Relaxed point defects in NdNi6Ge4 (P-6m2)

Each is one defect in a periodic cell, named by the atoms that it adds and removes. Nearby atoms may have rearranged, and its site needn't be the most stable one. Unless it was free, the lattice is the bulk crystal's, which may come from another functional.

One Ni vacancy (Ge24Nd6Ni35), relaxed in r2SCAN:
65
Lattice="6.764 0 -7.6348 -3.382 5.8578 -7.6348 3.382 5.8578 7.6348" pbc="T T T"
Nd 3.371 5.862 -11.453
Ge 3.391 3.567 -9.55
Ge 5.359 7.017 -9.56
Ni 3.374 8.288 -9.559
Ni 1.287 4.628 -9.533
Ni 5.49 4.656 -9.525
Ge 1.409 6.975 -9.508
Ni 4.683 2.683 -7.652
Nd 6.758 0.002 -7.632
Ge 0.014 3.903 -7.632
Ge 6.69 3.959 -7.58
Nd 3.431 5.828 -7.619
Ni -0.008 6.294 -7.616
Ni 1.305 8.564 -7.623
Ni 5.459 8.579 -7.638
Ge 3.376 9.75 -7.646
Ge 4.775 1.138 -5.72
Ni 6.728 2.458 -5.731
Ge 3.463 3.553 -5.719
Ni 1.301 4.625 -5.719
Ni -1.274 4.655 -5.729
Ge 5.419 6.941 -5.733
Ge -1.417 7.019 -5.723
Ge 1.423 6.989 -5.726
Ni 3.41 8.276 -5.733
Ge 6.766 9.422 -5.729
Ni 4.661 10.487 -5.737
Ge 6.68 3.942 -3.872
Ni 3.369 0.418 -3.801
Ni 2.064 2.699 -3.815
Ni 4.671 2.675 -3.775
Ge 0.009 3.917 -3.806
Nd 3.432 5.83 -3.833
Ni 0 6.303 -3.829
Ni 6.782 6.319 -3.801
Ni -1.349 8.594 -3.828
Ni 1.309 8.576 -3.837
Ni 5.464 8.568 -3.828
Ni 8.091 8.587 -3.818
Ge 3.391 9.752 -3.82
Ge 1.973 1.146 -1.899
Ni 0 2.445 -1.882
Ge 3.367 3.566 -1.892
Ni 1.273 4.65 -1.893
Ni 5.476 4.633 -1.927
Ni 8.028 4.636 -1.935
Ge 1.428 7.008 -1.944
Ge 5.37 6.995 -1.902
Ge 8.175 6.996 -1.909
Ni 3.4 8.287 -1.919
Ge -0.006 9.434 -1.918
Ni 2.109 10.498 -1.909
Ni 2.029 2.729 0.011
Nd 3.373 5.865 0.001
Ni 0.019 6.333 -0.042
Ni 6.755 6.273 0
Ni 1.323 8.589 -0.017
Ni 5.457 8.557 0.011
Ge 3.359 3.576 1.906
Ni 5.477 4.634 1.912
Ni 1.235 4.66 1.914
Ge 1.402 7.011 1.903
Ge 5.37 7.003 1.912
Ni 3.395 8.294 1.92
Nd 3.378 5.862 3.814

One interstitial C atom (CGe24Nd6Ni36), relaxed in r2SCAN with the lattice free:
67
Lattice="6.7998 0.0239 7.6583 -3.3785 5.8518 7.6578 -3.4206 -5.8768 7.6583" pbc="T T T"
Nd 0.018 0.001 3.824
Ge 0.056 -2.306 5.707
Ni 2.137 -1.203 5.739
Ge -1.964 1.209 5.701
Ge 2.021 1.164 5.714
Ni 0.034 2.452 5.728
Ni -2.086 -1.197 5.804
Ni 3.368 0.402 7.65
Ni -1.373 -3.063 7.654
Ni 1.309 -3.13 7.654
C -2.042 -1.181 7.654
Nd 0.093 0.052 7.654
Ni -3.338 0.339 7.653
Ni -2.054 2.696 7.653
Ni 2.034 2.712 7.658
Ni -2.078 -1.211 9.504
Ge -1.431 -4.714 9.565
Ni -3.42 -3.455 9.642
Ge 0.066 -2.308 9.606
Ni 2.143 -1.199 9.58
Ni 4.705 -1.217 9.559
Ge 4.809 1.133 9.59
Ge -1.967 1.198 9.6
Ge 2.02 1.166 9.593
Ni 0.029 2.449 9.568
Ge -3.363 3.582 9.558
Ni -1.26 4.658 9.567
Ni -0.004 -5.421 11.461
Ni 1.35 -3.151 11.502
Ni -1.305 -3.142 11.467
Ge -3.373 -1.932 11.492
Ge 3.442 -1.934 11.474
Nd 0.011 0.012 11.483
Ni -3.358 0.457 11.489
Ni 3.427 0.462 11.499
Ni -4.66 2.712 11.476
Ni -2.025 2.73 11.483
Ni 2.105 2.728 11.505
Ni 4.747 2.766 11.464
Ge 0.037 3.921 11.483
Ni 3.381 -3.436 13.333
Ni 2.099 -1.213 13.324
Ge 1.384 -4.747 13.376
Ge -0.033 -2.281 13.376
Ni -4.681 -1.214 13.396
Ni -2.121 -1.197 13.407
Ge -4.802 1.143 13.395
Ge -1.957 1.145 13.407
Ge 2.004 1.139 13.401
Ni 0.027 2.429 13.398
Ge 3.436 3.604 13.403
Ni 1.321 4.631 13.398
Nd 3.38 -5.828 15.308
Ni 1.084 -3.278 15.312
Ge 3.026 -2.157 15.312
Ge -3.417 -1.936 15.309
Nd 0.024 -0.015 15.316
Ni -3.418 0.475 15.316
Ni 2.125 2.675 15.308
Ge 0.038 3.882 15.315
Ge -0.038 -2.284 17.248
Ni -2.126 -1.2 17.226
Ge -1.958 1.146 17.221
Ge 2.011 1.143 17.228
Ni 0.031 2.427 17.227
Ni 2.096 -1.21 17.291
Nd 0.019 0.008 19.141

One interstitial H atom (Ge24HNd6Ni36), relaxed in r2SCAN with the lattice free:
67
Lattice="6.7694 -0.0081 7.6398 -3.3804 5.8741 7.6297 -3.3743 -5.8795 7.6367" pbc="T T T"
Nd 0.001 0.005 3.81
Ge 0.006 -2.281 5.712
Ni -2.097 -1.198 5.708
Ni 2.112 -1.212 5.72
Ge 1.991 1.147 5.721
Ge -1.966 1.165 5.705
Ni 0.016 2.445 5.713
Ni -1.314 -3.154 7.605
Ni 1.308 -3.146 7.629
Ge 3.385 -1.952 7.629
Nd 0.003 0.005 7.623
Ni 3.399 0.447 7.63
Ni -2.066 2.735 7.619
Nd -3.363 5.815 7.622
H -2.729 -3.774 8.074
Ni -3.343 -3.444 9.493
Ge -0.004 -2.284 9.534
Ni -2.097 -1.192 9.53
Ni 2.108 -1.221 9.535
Ni 4.666 -1.213 9.54
Ge 1.991 1.142 9.531
Ge 4.803 1.147 9.526
Ge -1.964 1.164 9.534
Ni 0.019 2.443 9.53
Ge -3.388 3.573 9.545
Ni -1.278 4.638 9.536
Ge -1.328 -4.778 9.593
Ni -1.3 -3.177 11.438
Ni 1.32 -3.156 11.439
Ge -3.36 -1.965 11.433
Ge 3.394 -1.961 11.443
Nd 0.005 0.003 11.44
Ni -3.369 0.437 11.435
Ni 3.396 0.439 11.436
Ni -4.69 2.712 11.447
Ni -2.063 2.722 11.444
Ni 2.078 2.714 11.432
Ni 4.705 2.716 11.436
Ge 0.013 3.915 11.444
Ni 0.056 -5.45 11.491
Ge 0.002 -2.291 13.343
Ni -4.65 -1.226 13.339
Ni -2.095 -1.21 13.347
Ni 2.103 -1.211 13.319
Ge -4.766 1.132 13.342
Ge 1.984 1.154 13.341
Ge 3.385 3.57 13.337
Ge 1.442 -4.72 13.379
Ni 3.409 -3.424 13.366
Ge -1.971 1.149 13.353
Ni 0.005 2.442 13.35
Ni 1.287 4.663 13.354
Ge 3.35 -1.829 15.248
Ni -1.303 -3.161 15.263
Ni 1.314 -3.131 15.257
Ge -3.369 -1.954 15.257
Nd 0.013 0 15.255
Ni -3.367 0.439 15.269
Ni 3.391 0.511 15.258
Ni 2.072 2.73 15.258
Ge 0.012 -2.288 17.169
Ni -2.09 -1.215 17.17
Ni 2.117 -1.218 17.189
Ge -1.95 1.147 17.172
Ge 1.986 1.145 17.173
Ni 0.014 2.44 17.168
Nd 0.013 -0.003 19.085

One interstitial Li atom (Ge24LiNd6Ni36), relaxed in r2SCAN with the lattice free:
67
Lattice="6.7283 0 7.6616 -3.3625 5.9314 7.6602 -3.3625 -5.9313 7.6602" pbc="T T T"
Nd 0.029 -0.452 3.821
Li 0.029 1.896 3.821
Ni -2.051 -1.24 5.743
Ge -1.88 1.139 5.678
Ge 1.96 1.135 5.697
Ge 0.024 -2.424 5.847
Ni 2.111 -1.249 5.763
Ni 0.046 2.484 5.899
Nd 0.042 -0.025 7.647
Ni -3.319 0.439 7.635
Ni -2.005 2.702 7.609
Ni 2.092 2.713 7.648
Ni -1.299 -3.229 7.695
Ni 3.393 0.423 7.652
Nd -3.346 5.906 7.656
Ni -3.35 -3.447 9.404
Ni -2.054 -1.232 9.535
Ni 4.676 -1.249 9.541
Ge -3.328 3.508 9.456
Ge -1.425 -4.792 9.625
Ge 0.05 -2.321 9.565
Ni 2.14 -1.221 9.572
Ge -1.917 1.138 9.552
Ge 2.014 1.147 9.564
Ge 4.826 1.135 9.607
Ni 0.043 2.46 9.572
Ni -1.254 4.691 9.56
Ni -0.001 -5.488 11.489
Ni 1.363 -3.207 11.485
Ni -1.215 -3.1 11.495
Ge 3.42 -1.978 11.475
Ge -3.333 -1.781 11.482
Nd 0.032 -0.018 11.478
Ni 3.426 0.444 11.476
Ni -3.333 0.518 11.482
Ni -4.634 2.704 11.477
Ni -2.033 2.704 11.486
Ni 2.061 2.724 11.479
Ni 4.639 2.832 11.47
Ge 0.004 3.954 11.49
Ge 1.411 -4.784 13.4
Ni 3.381 -3.471 13.392
Ge 0.057 -2.314 13.417
Ni -4.613 -1.232 13.428
Ni -2.046 -1.233 13.42
Ni 2.136 -1.213 13.362
Ge -4.749 1.138 13.411
Ge -1.927 1.133 13.409
Ge 2.01 1.142 13.381
Ni 0.036 2.455 13.398
Ge 3.375 3.611 13.4
Ni 1.284 4.711 13.393
Ni 1.332 -3.218 15.317
Ge 3.377 -1.942 15.272
Nd 0.031 -0.012 15.312
Ni -3.347 0.439 15.329
Ni -2.008 2.695 15.35
Ni 2.069 2.695 15.275
Ge 0.031 3.946 15.312
Ge -3.315 -1.942 15.353
Ge 0.004 -2.314 17.208
Ni 2.108 -1.233 17.205
Ge -1.948 1.142 17.244
Ge 1.989 1.133 17.215
Ni 0.026 2.455 17.227
Ni -2.075 -1.213 17.263
Nd 0.03 -0.018 19.146

One interstitial Be atom (BeGe24Nd6Ni36), relaxed in r2SCAN with the lattice free:
67
Lattice="6.8268 0.0019 7.6366 -3.414 5.8967 7.6386 -3.4142 -5.8934 7.6359" pbc="T T T"
Nd 0.017 -0.002 3.817
Ge -0.015 -2.312 5.727
Ni -2.125 -1.221 5.725
Ge -1.975 1.167 5.677
Ni 0.019 2.421 5.728
Ni 2.111 -1.265 5.765
Ge 1.977 1.083 5.78
Ni -1.248 -3.227 7.598
Ge -3.393 -1.93 7.638
Ni 3.409 0.396 7.64
Ni 2.074 2.689 7.627
Ni -2.086 2.805 7.588
Nd -3.395 5.885 7.636
Nd -0.103 -0.071 7.685
Ni -3.497 -3.463 9.523
Ge 0.374 -2.424 9.538
Ni 2.262 -1.178 9.537
Ni 4.737 -1.244 9.539
Ni -2.82 -0.576 9.517
Ge 1.985 1.119 9.542
Ge 4.805 1.106 9.538
Ge -1.921 1.443 9.547
Ni 0.103 2.48 9.548
Ge -3.424 3.607 9.542
Ni -1.297 4.672 9.538
Ge -1.415 -4.743 9.555
Be -1.747 -2.278 9.578
Ge -3.363 -1.949 11.435
Nd -0.105 -0.106 11.393
Ni 3.414 0.412 11.429
Ni -4.724 2.722 11.437
Ni 4.729 2.712 11.447
Ni 0.023 -5.478 11.468
Ni -1.249 -3.253 11.538
Ni 1.427 -3.246 11.509
Ge 3.461 -1.995 11.464
Ni 2.047 2.7 11.464
Ni -2.088 2.795 11.506
Ge -0.012 3.944 11.472
Ni -3.41 0.527 11.605
Ni -4.707 -1.26 13.348
Ni 2.116 -1.257 13.323
Ge 1.947 1.105 13.282
Ni -0.005 2.415 13.334
Ge 1.422 -4.786 13.382
Ni 3.412 -3.469 13.394
Ge 0.021 -2.344 13.377
Ni -2.101 -1.268 13.362
Ge -4.823 1.133 13.389
Ge -1.97 1.107 13.391
Ge 3.397 3.575 13.351
Ni 1.294 4.648 13.358
Ni 3.401 0.54 15.071
Ni -1.985 2.655 15.22
Ni 1.322 -3.208 15.27
Ge -3.399 -1.964 15.256
Nd 0.043 -0.046 15.271
Ni -3.381 0.412 15.306
Ni 2.099 2.711 15.267
Ge 0.051 3.892 15.259
Ge -0.153 -2.362 17.188
Ni 1.883 -1.406 17.197
Ni -2.166 -1.205 17.194
Ge -1.929 1.102 17.189
Ge 2.055 1.057 17.172
Ni 0.069 2.407 17.184
Nd 0.036 -0.017 19.101

One interstitial B atom (BGe24Nd6Ni36), relaxed in r2SCAN with the lattice free:
67
Lattice="6.8106 0.036 7.6545 -3.3729 5.8421 7.6535 -3.4365 -5.8801 7.6545" pbc="T T T"
Nd 0.024 0.003 3.821
Ge 0.034 -2.285 5.728
Ni 2.13 -1.198 5.733
Ge -1.957 1.171 5.732
Ge 2.043 1.18 5.687
Ni 0.03 2.442 5.727
Ni -2.092 -1.209 5.761
Ni -1.383 -3.09 7.646
Ni 1.309 -3.13 7.646
B -2.018 -1.167 7.65
Nd 0.18 0.101 7.65
Ni 3.378 0.414 7.644
Ni -3.365 0.344 7.654
Ni -2.054 2.695 7.653
Ni 2.049 2.715 7.656
Ni -2.091 -1.211 9.539
Ge -1.438 -4.715 9.557
Ni -3.431 -3.461 9.635
Ge 0.038 -2.283 9.568
Ni 2.132 -1.198 9.572
Ni 4.704 -1.209 9.556
Ge 4.824 1.142 9.585
Ge -1.96 1.169 9.571
Ge 2.045 1.176 9.613
Ni 0.03 2.44 9.567
Ge -3.364 3.568 9.557
Ni -1.256 4.648 9.562
Ni -0.007 -5.418 11.447
Ni -1.312 -3.133 11.452
Ni 1.335 -3.144 11.483
Ge -3.399 -1.946 11.493
Ge 3.427 -1.938 11.461
Nd 0.017 0.015 11.478
Ni -3.36 0.447 11.478
Ni 3.443 0.463 11.502
Ni -4.663 2.705 11.475
Ni -2.031 2.72 11.476
Ni 2.116 2.735 11.507
Ni 4.757 2.761 11.471
Ge 0.037 3.914 11.476
Ni 3.385 -3.43 13.328
Ni 2.1 -1.208 13.319
Ge 1.384 -4.736 13.367
Ge -0.033 -2.277 13.368
Ni -4.696 -1.23 13.398
Ni -2.129 -1.205 13.398
Ge -4.804 1.126 13.384
Ge -1.963 1.142 13.396
Ge 2.01 1.145 13.397
Ni 0.026 2.427 13.391
Ge 3.447 3.604 13.4
Ni 1.326 4.633 13.388
Nd 3.376 -5.821 15.301
Ni 1.077 -3.277 15.304
Ge 3.013 -2.159 15.304
Ge -3.423 -1.952 15.303
Nd 0.023 -0.013 15.307
Ni -3.413 0.454 15.305
Ni 2.127 2.692 15.303
Ge 0.037 3.886 15.304
Ge -0.034 -2.281 17.242
Ni -2.132 -1.209 17.22
Ge -1.963 1.142 17.208
Ge 2.013 1.151 17.223
Ni 0.027 2.423 17.21
Ni 2.098 -1.201 17.28
Nd 0.02 0.008 19.131
